Relaxed surfaces of KSrLa3Te10 (I4mm)

Miller indices refer to the conventional cell with roughly a = 4.5 Å, c = 48.0 Å. A slab's termination, or an adsorbate's site, needn't be the most stable one. Unless it was free, the lattice is the bulk crystal's, which may come from another functional.

A (001) slab (1 K, 3 La, 1 Sr and 10 Te atoms), relaxed in r2SCAN+rVV10 with the first 7 atoms held:
15
Lattice="4.5051 0 0 0 4.5051 0 0 0 37.2358" pbc="T T F"
Te 2.253 0 14.525
Te 0 2.253 14.525
K 0 0 17.287
Te 2.253 0 20.064
Te 0 2.253 20.064
La 2.253 2.253 22.639
Te 0 0 23.503
Sr 0 0 8.047
Te 2.253 2.253 8.262
Te 0 0 11.209
La 2.253 2.253 11.941
Te 2.253 2.253 25.941
La 0 0 26.855
Te 2.253 0 29.436
Te 0 2.253 29.436
